Relaxed structures from a DFT study of the reaction N-H* + SiMe3(NMe2) → N-SiMe3* + HNMe2 (first ligand exchange) on β-Si3N4(0001) with 6.0 NH2 and 6.0 NH per nm²

They can include metastable forms and reference structures, such as a clean host or a free molecule. Learned potentials proposed many of the starting structures, and made any amorphous part.

A slab (C5H60N70Si46), relaxed in r2SCAN+rVV10 with the first 60 atoms held:
181
Lattice="13.1581 0 0 -6.5791 11.3953 0 0 0 27.5" pbc="T T F"
H 10.907 0.976 6
H 6.859 1.361 6
H 1.971 1.461 6
H 4.328 4.775 6
H 0.28 5.159 6
H 8.55 5.26 6
H -2.251 8.573 6
H 6.859 8.958 6
H 1.971 9.058 6
H 4.546 1.866 6.36
H -0.657 2.727 6.36
H 9.269 3.005 6.359
H -2.033 5.664 6.36
H 5.922 6.525 6.36
H 2.689 6.803 6.359
H 4.546 9.463 6.36
H -0.657 10.323 6.36
H -3.89 10.602 6.359
N 8.772 0 7.197
Si 10.487 0.212 7.197
Si 7.731 1.379 7.197
Si 1.52 2.207 7.197
N -0.203 2.392 7.197
N 4.609 2.426 7.197
N 8.752 2.779 7.197
N 2.193 3.798 7.197
Si 3.908 4.011 7.197
Si 1.152 5.177 7.197
Si 8.099 6.006 7.197
N -1.97 6.225 7.197
N 6.376 6.191 7.197
N 2.173 6.577 7.197
N -4.386 7.597 7.197
Si -2.672 7.809 7.197
Si 7.731 8.975 7.197
Si 1.52 9.804 7.197
N -0.203 9.989 7.197
N 4.609 10.023 7.197
N -4.406 10.375 7.197
N 4.386 0 8.649
N 10.985 1.02 8.649
N 1.97 1.372 8.649
N 6.783 1.406 8.649
Si 5.059 1.591 8.649
Si -1.152 2.42 8.649
Si 9.251 3.586 8.649
N -2.193 3.799 8.649
N 4.406 4.818 8.649
N 0.203 5.205 8.649
N 8.549 5.171 8.649
Si -1.52 5.389 8.649
Si 5.427 6.218 8.649
Si 2.672 7.384 8.649
N 4.386 7.597 8.649
N -2.173 8.617 8.649
N 1.97 8.969 8.649
N 6.782 9.003 8.649
Si 5.059 9.188 8.649
Si -1.152 10.017 8.649
Si -3.908 11.183 8.649
N 8.772 0 10.131
Si 10.493 0.2 10.102
Si 7.738 1.39 10.102
Si 1.506 2.207 10.102
N -0.219 2.392 10.095
N 4.618 2.413 10.095
N 8.76 2.792 10.094
N 2.193 3.798 10.132
Si 3.915 3.999 10.102
Si 1.159 5.188 10.102
Si 8.085 6.006 10.102
N -1.961 6.211 10.095
N 6.36 6.19 10.095
N 2.181 6.59 10.093
N -4.386 7.597 10.132
Si -2.664 7.798 10.102
Si 7.738 8.987 10.102
Si 1.505 9.804 10.101
N -0.219 9.989 10.094
N 4.618 10.01 10.095
N -4.398 10.389 10.095
N 4.386 0 11.648
N 10.991 1.003 11.556
N 1.952 1.375 11.556
N 6.796 1.419 11.557
Si 5.076 1.586 11.556
Si -1.163 2.409 11.556
Si 9.245 3.601 11.556
N -2.194 3.798 11.65
N 4.413 4.8 11.557
N 0.215 5.216 11.557
N 8.531 5.175 11.556
Si -1.505 5.385 11.557
Si 5.416 6.207 11.556
Si 2.668 7.401 11.553
N 4.387 7.598 11.648
N -2.166 8.6 11.556
N 1.95 8.972 11.553
N 6.795 9.016 11.557
Si 5.075 9.185 11.558
Si -1.161 10.006 11.556
Si -3.911 11.197 11.556
N -0.156 2.422 12.937
N 4.565 2.451 12.94
N 8.75 2.726 12.939
N 6.422 6.219 12.938
N -2.017 6.251 12.94
N 2.187 6.508 12.928
N -0.155 10.023 12.936
N 4.564 10.051 12.942
N -4.403 10.319 12.938
Si 10.477 0.229 13.019
Si 7.724 1.362 13.02
Si 1.538 2.205 13.02
Si 3.899 4.022 13.019
Si 1.147 5.155 13.018
Si 8.116 6.007 13.019
Si -2.681 7.824 13.019
Si 7.725 8.958 13.019
Si 1.541 9.805 13.02
N 8.774 0.001 13.187
N 2.195 3.794 13.187
N -4.385 7.595 13.184
H 4.149 1.817 13.622
H 9.509 2.683 13.619
H -0.497 3.095 13.622
H -2.433 5.618 13.622
H 2.952 6.454 13.599
H 6.083 6.896 13.621
H 4.126 9.417 13.611
H -3.643 10.269 13.618
H -0.49 10.708 13.613
N 10.917 1.141 14.421
N 6.724 1.287 14.429
N 2.097 1.369 14.426
N 4.341 4.927 14.428
N 0.152 5.101 14.432
N 8.675 5.175 14.428
N -2.24 8.733 14.422
N 2.107 8.941 14.391
N 6.722 8.89 14.429
H 1.822 7.974 14.455
H -1.262 8.965 14.526
H 6.049 9.635 14.546
H 1.79 0.415 14.55
H 11.895 1.343 14.567
H 6.061 2.033 14.579
H 8.362 4.224 14.562
H 5.322 5.128 14.557
H -0.517 5.848 14.556
H 10.46 0.856 15.275
H 7.209 1.035 15.279
H 2.023 1.898 15.284
H 3.915 4.597 15.283
H 0.66 4.916 15.286
H 8.61 5.711 15.282
H -2.629 8.387 15.288
H 7.229 8.712 15.285
H 2.094 9.39 15.3
H 0.052 8.066 16.24
H 2.794 6.619 16.253
H 4.281 10.205 16.268
H 4.371 8.508 16.714
H 8.919 0.141 16.923
C 4.068 9.491 17.074
C 2.671 6.587 17.338
C 0.053 8.15 17.329
N 2.654 9.51 17.396
H 2.073 5.705 17.586
H -0.479 9.068 17.592
H -0.525 7.313 17.732
H 3.659 6.446 17.782
C 2.192 10.834 17.757
H 4.703 9.764 17.932
Si 1.804 8.111 17.982
H 1.125 10.823 17.99
H 2.724 11.248 18.627
C 1.75 8.069 19.855
H 1.218 7.187 20.221
H 2.756 8.05 20.282
H 1.238 8.948 20.257

A slab (C5H60N70Si46), relaxed in r2SCAN+rVV10 with the first 60 atoms held:
181
Lattice="13.1581 0 0 -6.5791 11.3953 0 0 0 27.5" pbc="T T F"
H 10.907 0.976 6
H 6.859 1.361 6
H 1.971 1.461 6
H 4.328 4.775 6
H 0.28 5.159 6
H 8.55 5.26 6
H -2.251 8.573 6
H 6.859 8.958 6
H 1.971 9.058 6
H 4.546 1.866 6.36
H -0.657 2.727 6.36
H 9.269 3.005 6.359
H -2.033 5.664 6.36
H 5.922 6.525 6.36
H 2.689 6.803 6.359
H 4.546 9.463 6.36
H -0.657 10.323 6.36
H -3.89 10.602 6.359
N 8.772 0 7.197
Si 10.487 0.212 7.197
Si 7.731 1.379 7.197
Si 1.52 2.207 7.197
N -0.203 2.392 7.197
N 4.609 2.426 7.197
N 8.752 2.779 7.197
N 2.193 3.798 7.197
Si 3.908 4.011 7.197
Si 1.152 5.177 7.197
Si 8.099 6.006 7.197
N -1.97 6.225 7.197
N 6.376 6.191 7.197
N 2.173 6.577 7.197
N -4.386 7.597 7.197
Si -2.672 7.809 7.197
Si 7.731 8.975 7.197
Si 1.52 9.804 7.197
N -0.203 9.989 7.197
N 4.609 10.023 7.197
N -4.406 10.375 7.197
N 4.386 0 8.649
N 10.985 1.02 8.649
N 1.97 1.372 8.649
N 6.783 1.406 8.649
Si 5.059 1.591 8.649
Si -1.152 2.42 8.649
Si 9.251 3.586 8.649
N -2.193 3.799 8.649
N 4.406 4.818 8.649
N 0.203 5.205 8.649
N 8.549 5.171 8.649
Si -1.52 5.389 8.649
Si 5.427 6.218 8.649
Si 2.672 7.384 8.649
N 4.386 7.597 8.649
N -2.173 8.617 8.649
N 1.97 8.969 8.649
N 6.782 9.003 8.649
Si 5.059 9.188 8.649
Si -1.152 10.017 8.649
Si -3.908 11.183 8.649
N 8.772 0 10.132
Si 10.493 0.201 10.103
Si 7.738 1.391 10.102
Si 1.505 2.207 10.102
N -0.219 2.391 10.094
N 4.618 2.413 10.094
N 8.761 2.792 10.094
N 2.192 3.798 10.133
Si 3.914 3.998 10.102
Si 1.158 5.189 10.102
Si 8.085 6.006 10.102
N -1.962 6.212 10.094
N 6.36 6.19 10.095
N 2.181 6.59 10.094
N -4.386 7.597 10.132
Si -2.665 7.797 10.101
Si 7.738 8.987 10.102
Si 1.506 9.805 10.102
N -0.219 9.988 10.095
N 4.618 10.01 10.094
N -4.398 10.389 10.095
N 10.991 1.001 11.557
N 1.95 1.374 11.557
N 6.797 1.423 11.557
Si 5.077 1.586 11.555
Si -1.165 2.408 11.554
Si 9.246 3.6 11.556
N -2.194 3.799 11.646
N 4.409 4.802 11.556
N 0.214 5.221 11.557
N 8.529 5.173 11.557
Si -1.506 5.385 11.555
Si 5.415 6.208 11.556
Si 2.668 7.401 11.555
N 4.386 7.598 11.648
N -2.167 8.599 11.557
N 1.951 8.973 11.556
N 6.795 9.017 11.557
Si 5.075 9.185 11.556
Si -1.161 10.004 11.557
Si -3.911 11.197 11.557
N 4.388 -0.001 11.65
N -0.158 2.427 12.934
N 4.543 2.451 12.929
N 8.759 2.722 12.937
N -2.023 6.247 12.938
N 6.418 6.218 12.939
N 2.177 6.521 12.935
N -0.155 10.018 12.942
N 4.562 10.05 12.938
N -4.402 10.319 12.939
Si 10.479 0.229 13.024
Si 7.725 1.363 13.026
Si 1.534 2.211 13.016
Si 3.892 4.028 13.017
Si 1.142 5.164 13.02
Si 8.112 6.004 13.02
Si -2.687 7.82 13.016
Si 7.722 8.959 13.02
Si 1.541 9.805 13.021
N 8.774 -0.001 13.196
N 2.188 3.801 13.186
N 8.768 7.594 13.185
H 4.115 1.817 13.602
H 9.513 2.681 13.622
H -0.498 3.106 13.615
H -2.44 5.613 13.618
H 2.931 6.479 13.619
H 6.079 6.895 13.621
H 4.144 9.415 13.618
H -3.647 10.273 13.623
H -0.484 10.722 13.604
N 10.934 1.133 14.422
N 6.692 1.313 14.393
N 2.09 1.376 14.427
N 4.339 4.92 14.43
N 0.141 5.101 14.429
N 8.669 5.17 14.43
N -2.236 8.724 14.423
N 6.722 8.893 14.429
N 2.108 8.959 14.417
H 1.777 0.423 14.55
H 11.916 1.345 14.533
H 5.988 2.033 14.467
H -1.25 8.938 14.502
H 8.357 4.218 14.56
H 5.319 5.123 14.56
H -0.525 5.848 14.56
H 1.795 8.009 14.551
H 6.054 9.639 14.56
H 10.52 0.822 15.29
H 7.03 1.022 15.3
H 1.997 1.907 15.283
H 3.911 4.589 15.283
H 0.638 4.893 15.285
H 8.595 5.704 15.285
H -2.598 8.344 15.288
H 7.221 8.687 15.283
H 2.09 9.485 15.278
H 4.449 1.077 16.097
H 8.811 0.009 16.185
H -0.059 9.228 16.346
H -1.934 10.801 16.591
C 4.711 0.434 16.946
H 5.996 2.782 16.914
C 2.285 11.373 17.277
N 6.046 0.738 17.42
C 0.061 9.272 17.431
H 9.228 0.952 17.614
H 3.034 10.628 17.56
H 3.947 0.584 17.725
H 0.815 8.529 17.705
C 6.2 2.133 17.777
H -0.882 8.967 17.89
Si 0.602 10.966 18
H 7.221 2.34 18.107
H 5.518 2.435 18.587
C 0.752 10.985 19.868
H 7.613 0.58 20.236
H 1.512 10.28 20.212
H -0.194 10.715 20.343

A slab (C5H60N70Si46), relaxed in r2SCAN+rVV10 with the first 60 atoms held:
181
Lattice="13.1581 0 0 -6.5791 11.3953 0 0 0 27.5" pbc="T T F"
H 10.907 0.976 6
H 6.859 1.361 6
H 1.971 1.461 6
H 4.328 4.775 6
H 0.28 5.159 6
H 8.55 5.26 6
H -2.251 8.573 6
H 6.859 8.958 6
H 1.971 9.058 6
H 4.546 1.866 6.36
H -0.657 2.727 6.36
H 9.269 3.005 6.359
H -2.033 5.664 6.36
H 5.922 6.525 6.36
H 2.689 6.803 6.359
H 4.546 9.463 6.36
H -0.657 10.323 6.36
H -3.89 10.602 6.359
N 8.772 0 7.197
Si 10.487 0.212 7.197
Si 7.731 1.379 7.197
Si 1.52 2.207 7.197
N -0.203 2.392 7.197
N 4.609 2.426 7.197
N 8.752 2.779 7.197
N 2.193 3.798 7.197
Si 3.908 4.011 7.197
Si 1.152 5.177 7.197
Si 8.099 6.006 7.197
N -1.97 6.225 7.197
N 6.376 6.191 7.197
N 2.173 6.577 7.197
N -4.386 7.597 7.197
Si -2.672 7.809 7.197
Si 7.731 8.975 7.197
Si 1.52 9.804 7.197
N -0.203 9.989 7.197
N 4.609 10.023 7.197
N -4.406 10.375 7.197
N 4.386 0 8.649
N 10.985 1.02 8.649
N 1.97 1.372 8.649
N 6.783 1.406 8.649
Si 5.059 1.591 8.649
Si -1.152 2.42 8.649
Si 9.251 3.586 8.649
N -2.193 3.799 8.649
N 4.406 4.818 8.649
N 0.203 5.205 8.649
N 8.549 5.171 8.649
Si -1.52 5.389 8.649
Si 5.427 6.218 8.649
Si 2.672 7.384 8.649
N 4.386 7.597 8.649
N -2.173 8.617 8.649
N 1.97 8.969 8.649
N 6.782 9.003 8.649
Si 5.059 9.188 8.649
Si -1.152 10.017 8.649
Si -3.908 11.183 8.649
N 8.772 0 10.13
Si 10.493 0.2 10.101
Si 7.738 1.39 10.102
Si 1.506 2.208 10.102
N -0.219 2.392 10.094
N 4.617 2.413 10.095
N 8.759 2.792 10.094
N 2.194 3.798 10.132
Si 3.915 3.999 10.102
Si 1.159 5.188 10.101
Si 8.085 6.006 10.102
N -1.961 6.212 10.095
N 6.36 6.19 10.095
N 2.181 6.59 10.093
N -4.386 7.597 10.132
Si -2.665 7.798 10.102
Si 7.738 8.987 10.102
Si 1.506 9.804 10.102
N -0.219 9.989 10.094
N 4.618 10.01 10.095
N -4.399 10.389 10.095
N 4.386 0 11.648
N 10.99 1.003 11.554
N 1.952 1.375 11.556
N 6.795 1.419 11.556
Si 5.075 1.587 11.556
Si -1.164 2.409 11.555
Si 9.246 3.602 11.556
N -2.194 3.799 11.649
N 4.413 4.799 11.557
N 0.216 5.216 11.556
N 8.532 5.175 11.556
Si -1.504 5.385 11.556
Si 5.417 6.206 11.557
Si 2.668 7.4 11.553
N -2.167 8.6 11.556
N 1.951 8.972 11.554
N 6.795 9.017 11.558
Si 5.075 9.186 11.559
Si -1.162 10.007 11.556
Si -3.912 11.198 11.556
N 4.387 7.597 11.65
N -0.157 2.42 12.936
N 4.566 2.45 12.94
N 8.751 2.727 12.938
N 6.423 6.218 12.94
N -2.014 6.252 12.939
N 2.184 6.509 12.929
N -0.156 10.023 12.938
N 4.563 10.052 12.942
N -4.405 10.321 12.938
Si 10.475 0.23 13.018
Si 7.724 1.363 13.019
Si 1.537 2.205 13.02
Si 3.899 4.022 13.02
Si 1.146 5.155 13.017
Si 8.118 6.007 13.019
Si -2.681 7.824 13.018
Si 7.724 8.959 13.02
Si 1.54 9.805 13.021
N 8.772 0.001 13.182
N 2.194 3.793 13.186
N -4.385 7.596 13.185
H 4.153 1.817 13.624
H 9.51 2.678 13.617
H -0.501 3.091 13.622
H -2.428 5.618 13.622
H 2.948 6.454 13.602
H 6.085 6.897 13.621
H 4.124 9.419 13.613
H -3.649 10.28 13.622
H -0.492 10.707 13.615
N 10.909 1.146 14.419
N 6.728 1.291 14.433
N 2.092 1.372 14.43
N 4.336 4.929 14.425
N 0.15 5.096 14.429
N 8.682 5.176 14.426
H 1.808 7.977 14.449
N -2.237 8.73 14.423
N 2.102 8.944 14.4
N 6.723 8.888 14.429
H -1.257 8.949 14.534
H 1.772 0.424 14.568
H 11.89 1.336 14.565
H 6.069 2.043 14.576
H 8.371 4.225 14.566
H 5.314 5.142 14.563
H -0.509 5.85 14.567
H 6.054 9.634 14.558
H 10.466 0.832 15.271
H 7.237 1.075 15.279
H 2.03 1.911 15.283
H 3.898 4.624 15.283
H 0.648 4.876 15.281
H 8.638 5.713 15.28
H -2.649 8.4 15.284
H 7.222 8.687 15.284
H 1.997 9.388 15.307
H 3.624 7.162 16.168
H 4.322 10.182 16.175
H -0.086 8.426 16.566
H 1.12 7.22 17.003
H 0.301 10.756 17.048
C 3.754 7.183 17.253
C 0.653 8.15 17.328
C 4.403 10.159 17.264
H 4.812 6.996 17.456
N 1.646 9.199 17.465
H 5.445 9.938 17.514
H 4.187 11.158 17.649
H 3.19 6.355 17.689
C 1.04 10.47 17.808
H 1.796 11.257 17.854
Si 3.275 8.84 17.962
H 0.107 7.955 18.264
H 0.518 10.447 18.778
C 3.45 8.816 19.829
H 4.481 8.614 20.129
H 2.819 8.044 20.276
H 3.163 9.774 20.269

A slab (C3H53N69Si46), relaxed in r2SCAN+rVV10 with the first 60 atoms held:
171
Lattice="13.1581 0 0 -6.5791 11.3953 0 0 0 27.5" pbc="T T F"
H 10.907 0.976 6
H 6.859 1.361 6
H 1.971 1.461 6
H 4.328 4.775 6
H 0.28 5.159 6
H 8.55 5.26 6
H -2.251 8.573 6
H 6.859 8.958 6
H 1.971 9.058 6
H 4.546 1.866 6.36
H -0.657 2.727 6.36
H 9.269 3.005 6.359
H -2.033 5.664 6.36
H 5.922 6.525 6.36
H 2.689 6.803 6.359
H 4.546 9.463 6.36
H -0.657 10.323 6.36
H -3.89 10.602 6.359
N 8.772 0 7.197
Si 10.487 0.212 7.197
Si 7.731 1.379 7.197
Si 1.52 2.207 7.197
N -0.203 2.392 7.197
N 4.609 2.426 7.197
N 8.752 2.779 7.197
N 2.193 3.798 7.197
Si 3.908 4.011 7.197
Si 1.152 5.177 7.197
Si 8.099 6.006 7.197
N -1.97 6.225 7.197
N 6.376 6.191 7.197
N 2.173 6.577 7.197
N -4.386 7.597 7.197
Si -2.672 7.809 7.197
Si 7.731 8.975 7.197
Si 1.52 9.804 7.197
N -0.203 9.989 7.197
N 4.609 10.023 7.197
N -4.406 10.375 7.197
N 4.386 0 8.649
N 10.985 1.02 8.649
N 1.97 1.372 8.649
N 6.783 1.406 8.649
Si 5.059 1.591 8.649
Si -1.152 2.42 8.649
Si 9.251 3.586 8.649
N -2.193 3.799 8.649
N 4.406 4.818 8.649
N 0.203 5.205 8.649
N 8.549 5.171 8.649
Si -1.52 5.389 8.649
Si 5.427 6.218 8.649
Si 2.672 7.384 8.649
N 4.386 7.597 8.649
N -2.173 8.617 8.649
N 1.97 8.969 8.649
N 6.782 9.003 8.649
Si 5.059 9.188 8.649
Si -1.152 10.017 8.649
Si -3.908 11.183 8.649
Si 10.492 0.2 10.103
Si 7.738 1.389 10.102
Si 1.505 2.207 10.102
N -0.22 2.39 10.095
N 4.617 2.414 10.093
N 8.761 2.79 10.093
N 2.193 3.798 10.132
Si 3.914 3.999 10.101
Si 1.159 5.189 10.101
Si 8.086 6.006 10.102
N -1.962 6.211 10.094
N 6.361 6.191 10.094
N 2.181 6.592 10.094
N -4.385 7.597 10.132
Si -2.664 7.798 10.102
Si 7.738 8.987 10.101
Si 1.505 9.801 10.108
N -0.219 9.988 10.094
N 4.617 10.009 10.096
N -4.399 10.388 10.093
N 2.193 11.392 10.136
N 4.384 0.002 11.641
N 10.988 0.999 11.56
N 1.949 1.374 11.555
N 6.796 1.423 11.554
Si 5.076 1.586 11.552
Si -1.165 2.405 11.557
Si 9.247 3.6 11.554
N -2.193 3.796 11.647
N 4.412 4.801 11.555
N 0.215 5.218 11.554
N 8.532 5.174 11.555
Si -1.506 5.383 11.554
Si 5.418 6.206 11.556
Si 2.669 7.401 11.554
N -2.164 8.599 11.557
N 1.942 8.97 11.571
N 6.796 9.018 11.557
Si 5.077 9.185 11.558
Si -1.163 10.009 11.555
Si -3.912 11.198 11.553
N 4.387 7.598 11.652
N -0.158 2.417 12.938
N 4.555 2.449 12.932
N 8.755 2.723 12.934
N -2.017 6.248 12.936
N 6.425 6.219 12.937
N 2.198 6.496 12.932
N -0.163 10.04 12.935
N 4.557 10.051 12.941
N -4.399 10.32 12.936
Si 10.47 0.231 13.027
Si 7.718 1.367 13.023
Si 1.535 2.201 13.021
Si 3.895 4.019 13.013
Si 1.141 5.148 13.015
Si 8.121 6.006 13.019
Si -2.676 7.822 13.02
Si 7.731 8.958 13.016
Si 1.527 9.812 13.044
N 8.767 0.003 13.205
N 2.192 3.79 13.183
N -4.38 7.595 13.182
H 4.143 1.815 13.615
H 9.51 2.684 13.618
H -0.499 3.091 13.624
H -2.431 5.616 13.62
H 2.986 6.389 13.574
H 6.09 6.903 13.616
H 4.169 9.411 13.631
H -3.643 10.28 13.619
H -0.513 10.712 13.617
H 1.843 7.9 14.171
N 10.914 1.137 14.428
N 6.698 1.326 14.411
N 2.097 1.371 14.429
N 4.335 4.93 14.42
N 0.138 5.09 14.42
N 8.679 5.173 14.426
N -2.227 8.72 14.428
N 1.977 8.886 14.417
N 6.73 8.887 14.421
H 6.037 2.079 14.525
H 5.316 5.137 14.544
H -0.523 5.845 14.541
H 1.784 0.421 14.568
H 11.89 1.342 14.58
H 8.364 4.224 14.564
H -1.244 8.918 14.555
H 6.071 9.639 14.562
H 10.447 0.866 15.281
H 7.149 1.083 15.279
H 2.037 1.909 15.282
H 3.918 4.594 15.278
H 0.64 4.909 15.278
H 8.625 5.71 15.281
H -2.653 8.396 15.285
H 7.219 8.668 15.278
Si 2.221 9.074 16.11
H 4.478 10.14 16.142
H 4.604 8.382 16.181
H 8.413 0.099 16.508
H 2.097 6.642 16.52
H 0.294 10.616 16.512
C 4.033 9.233 16.561
H 0.505 7.377 16.721
C 1.342 10.568 16.818
C 1.571 7.515 16.919
H 4.163 9.274 17.646
H 1.374 10.539 17.91
H 1.719 7.526 18.001

A slab (C3H53N69Si46), relaxed in r2SCAN+rVV10 with the first 60 atoms held:
171
Lattice="13.1581 0 0 -6.5791 11.3953 0 0 0 27.5" pbc="T T F"
H 10.907 0.976 6
H 6.859 1.361 6
H 1.971 1.461 6
H 4.328 4.775 6
H 0.28 5.159 6
H 8.55 5.26 6
H -2.251 8.573 6
H 6.859 8.958 6
H 1.971 9.058 6
H 4.546 1.866 6.36
H -0.657 2.727 6.36
H 9.269 3.005 6.359
H -2.033 5.664 6.36
H 5.922 6.525 6.36
H 2.689 6.803 6.359
H 4.546 9.463 6.36
H -0.657 10.323 6.36
H -3.89 10.602 6.359
N 8.772 0 7.197
Si 10.487 0.212 7.197
Si 7.731 1.379 7.197
Si 1.52 2.207 7.197
N -0.203 2.392 7.197
N 4.609 2.426 7.197
N 8.752 2.779 7.197
N 2.193 3.798 7.197
Si 3.908 4.011 7.197
Si 1.152 5.177 7.197
Si 8.099 6.006 7.197
N -1.97 6.225 7.197
N 6.376 6.191 7.197
N 2.173 6.577 7.197
N -4.386 7.597 7.197
Si -2.672 7.809 7.197
Si 7.731 8.975 7.197
Si 1.52 9.804 7.197
N -0.203 9.989 7.197
N 4.609 10.023 7.197
N -4.406 10.375 7.197
N 4.386 0 8.649
N 10.985 1.02 8.649
N 1.97 1.372 8.649
N 6.783 1.406 8.649
Si 5.059 1.591 8.649
Si -1.152 2.42 8.649
Si 9.251 3.586 8.649
N -2.193 3.799 8.649
N 4.406 4.818 8.649
N 0.203 5.205 8.649
N 8.549 5.171 8.649
Si -1.52 5.389 8.649
Si 5.427 6.218 8.649
Si 2.672 7.384 8.649
N 4.386 7.597 8.649
N -2.173 8.617 8.649
N 1.97 8.969 8.649
N 6.782 9.003 8.649
Si 5.059 9.188 8.649
Si -1.152 10.017 8.649
Si -3.908 11.183 8.649
Si 10.493 0.2 10.102
Si 7.738 1.389 10.103
Si 1.506 2.208 10.101
N -0.218 2.393 10.093
N 4.618 2.413 10.095
N 8.76 2.791 10.094
N 2.193 3.799 10.133
Si 3.915 3.998 10.101
Si 1.159 5.189 10.101
Si 8.086 6.006 10.102
N -1.962 6.212 10.094
N 6.361 6.19 10.094
N 2.182 6.591 10.093
N -4.386 7.597 10.132
Si -2.665 7.798 10.102
Si 7.737 8.987 10.102
Si 1.505 9.801 10.108
N -0.219 9.989 10.094
N 4.615 10.009 10.095
N -4.4 10.389 10.093
N 2.193 11.393 10.135
N 4.383 0.001 11.643
N 10.993 1.001 11.554
N 1.952 1.375 11.555
N 6.796 1.421 11.558
Si 5.077 1.585 11.555
Si -1.163 2.409 11.553
Si 9.246 3.601 11.556
N -2.193 3.799 11.647
N 4.415 4.798 11.556
N 0.217 5.224 11.557
N 8.53 5.174 11.556
Si -1.505 5.387 11.557
Si 5.418 6.205 11.555
Si 2.67 7.401 11.551
N 4.388 7.597 11.648
N -2.167 8.6 11.555
N 1.942 8.969 11.57
N 6.793 9.019 11.557
Si 5.073 9.186 11.557
Si -1.164 10.008 11.555
Si -3.913 11.198 11.554
N -0.149 2.436 12.928
N 4.566 2.447 12.94
N 8.755 2.725 12.938
N 6.422 6.22 12.938
N -2.019 6.252 12.937
N 2.205 6.498 12.933
N -0.163 10.042 12.936
N 4.552 10.049 12.94
N -4.405 10.321 12.937
Si 10.475 0.234 13.022
Si 7.723 1.365 13.025
Si 1.541 2.206 13.018
Si 3.905 4.018 13.019
Si 1.148 5.151 13.016
Si 8.117 6.006 13.02
Si -2.684 7.826 13.017
Si 7.723 8.96 13.019
Si 1.528 9.813 13.042
N 8.773 0.003 13.2
N 2.2 3.794 13.186
N 8.77 7.597 13.183
H 4.151 1.814 13.622
H 9.517 2.674 13.615
H -0.488 3.116 13.607
H -2.436 5.619 13.62
H 2.998 6.384 13.568
H 6.083 6.898 13.619
H 4.147 9.414 13.625
H -3.644 10.271 13.615
H -0.51 10.718 13.615
H 1.881 7.899 14.142
N 10.944 1.163 14.396
N 6.723 1.301 14.434
N 2.096 1.371 14.425
N 4.342 4.93 14.419
N 0.145 5.096 14.42
N 8.678 5.175 14.426
N -2.245 8.737 14.414
N 1.991 8.884 14.412
N 6.717 8.897 14.427
H 11.924 1.391 14.481
H -1.267 8.954 14.539
H 1.79 0.417 14.551
H 6.059 2.05 14.571
H 8.375 4.22 14.557
H 5.32 5.138 14.56
H -0.522 5.843 14.552
H 6.064 9.657 14.551
H 10.558 0.855 15.275
H 7.221 1.088 15.287
H 2.03 1.9 15.283
H 3.891 4.644 15.277
H 0.628 4.87 15.278
H 8.618 5.706 15.283
H -2.666 8.428 15.279
H 7.219 8.702 15.283
Si 1.954 9.03 16.127
H 3.647 7.242 16.426
H -0.258 10.162 16.373
H 4.029 10.392 16.36
H 9.16 0.017 16.476
H 2.014 6.581 16.47
H -0.404 8.424 16.642
C 3.01 10.445 16.75
C 2.634 7.42 16.797
C 0.232 9.294 16.823
H 3.066 10.413 17.841
H 2.66 7.411 17.889
H 0.268 9.458 17.904
